Relaxed structures: I4/mcm BaTe2(100) on P63mc CdSe(10-10)

1 cell of BaTe2(100) on 2 of CdSe(10-10), with [010] along [0001]; the film is strained by −2.2% and −3.2% in the plane and +2.8% along its normal. The learned potential PET-MAD placed the film on the substrate, for up to three pairs of terminations. DFT then relaxed up to 6 Å on each side of the interface, with the rest of the substrate held and the rest of the film rigid, and the same atoms of each slab alone.

The interface (14 Ba, 24 Cd, 24 Se and 28 Te atoms), relaxed in r2SCAN+rVV10:
90
Lattice="0 7.0487 0 -8.6569 0 0 0 0 60.48" pbc="T T F"
Se -6.494 4.154 6.912
Se -2.165 4.154 6.912
Cd -6.49 6.536 7.749
Cd -2.161 6.536 7.749
Cd -4.328 3.524 8.261
Cd 0 3.524 8.261
Se -8.656 0.805 8.38
Se -4.327 0.805 8.38
Se -4.329 4.354 10.814
Se -0.001 4.354 10.814
Cd -8.656 7.003 10.9
Cd -4.328 7.003 10.9
Se -6.493 0.87 12.092
Se -2.164 0.87 12.092
Cd -6.493 3.523 12.092
Cd -2.164 3.523 12.092
Se -6.493 4.394 14.591
Se -2.164 4.394 14.591
Cd -6.493 7.047 14.591
Cd -2.164 7.047 14.591
Se -4.329 0.87 15.841
Se 0 0.87 15.841
Cd -4.329 3.523 15.841
Cd 0 3.523 15.841
Se -4.329 4.394 18.34
Se 0 4.394 18.34
Cd -4.329 7.047 18.34
Cd 0 7.047 18.34
Se -6.493 0.87 19.589
Se -2.164 0.87 19.589
Cd -6.493 3.523 19.589
Cd -2.164 3.523 19.589
Se -6.493 4.394 22.088
Se -2.164 4.394 22.088
Cd -6.493 7.047 22.088
Cd -2.164 7.047 22.088
Cd -8.654 3.484 23.278
Cd -4.332 3.485 23.281
Se -8.655 0.84 23.377
Se -4.331 0.84 23.377
Se -8.628 4.386 25.742
Se -4.35 4.386 25.745
Cd -8.646 0.002 25.903
Cd -4.347 0.001 25.902
Cd -2.157 3.414 26.808
Cd -6.488 3.473 27.03
Se -2.169 0.71 27.267
Se -6.496 0.849 27.317
Te -6.518 5.018 29.379
Te -2.193 3.268 29.594
Ba -4.362 0.633 30.113
Ba -0.004 0.646 30.1
Te -6.518 3.07 31.338
Te -2.17 5.359 31.376
Te -2.182 1.573 32.895
Te -6.514 6.757 32.906
Ba -4.342 4.178 33.933
Ba -0.022 4.173 33.967
Te -6.479 1.597 34.965
Te -2.208 6.751 34.962
Te -2.213 3.231 36.634
Te -6.487 5.126 36.637
Ba -0.02 0.655 37.629
Ba -4.346 0.652 37.674
Te -6.537 3.227 38.665
Te -2.15 5.122 38.668
Te -2.158 1.601 40.34
Te -6.542 6.755 40.337
Ba -4.348 4.179 41.332
Ba -0.017 4.176 41.377
Te -6.479 1.597 42.371
Te -2.208 6.751 42.368
Te -2.213 3.231 44.04
Te -6.487 5.126 44.043
Ba -0.02 0.655 45.035
Ba -4.346 0.652 45.08
Te -6.537 3.227 46.071
Te -2.15 5.122 46.074
Te -2.158 1.601 47.746
Te -6.542 6.755 47.743
Ba -4.35 4.177 48.76
Ba -0.018 4.175 48.79
Te -6.508 1.588 49.765
Te -2.179 6.759 49.759
Te -2.189 3.334 51.556
Te -6.51 5.019 51.555
Ba -4.344 0.648 52.345
Ba -0.022 0.648 52.343
Te -6.508 3.112 53.568
Te -2.182 5.233 53.576

The strained slab of I4/mcm BaTe2(100) alone (14 Ba and 28 Te atoms), relaxed in r2SCAN+rVV10:
42
Lattice="0 7.0487 0 -8.6569 0 0 0 0 38.4" pbc="T T F"
Te -2.176 3.125 6.979
Te -6.509 5.238 6.984
Ba -4.344 0.658 8.193
Ba -0.019 0.653 8.194
Te -6.517 3.333 9.008
Te -2.178 5.023 9.01
Te -2.181 1.594 10.782
Te -6.509 6.771 10.779
Ba -4.348 4.181 11.753
Ba -0.016 4.179 11.783
Te -6.479 1.601 12.81
Te -2.209 6.755 12.807
Te -2.214 3.234 14.479
Te -6.487 5.13 14.482
Ba -4.347 0.655 15.519
Ba -0.021 0.658 15.474
Te -6.538 3.231 16.51
Te -2.151 5.125 16.513
Te -2.159 1.605 18.185
Te -6.543 6.759 18.182
Ba -4.349 4.183 19.177
Ba -0.018 4.18 19.222
Te -6.479 1.601 20.216
Te -2.209 6.755 20.213
Te -2.214 3.234 21.885
Te -6.487 5.13 21.889
Ba -4.347 0.655 22.925
Ba -0.021 0.658 22.88
Te -6.538 3.231 23.916
Te -2.151 5.125 23.919
Te -2.159 1.605 25.591
Te -6.543 6.759 25.588
Ba -4.351 4.181 26.606
Ba -0.018 4.179 26.635
Te -6.509 1.592 27.61
Te -2.18 6.763 27.605
Te -2.19 3.337 29.401
Te -6.51 5.023 29.4
Ba -4.345 0.651 30.19
Ba -0.022 0.652 30.188
Te -6.508 3.115 31.413
Te -2.183 5.237 31.422
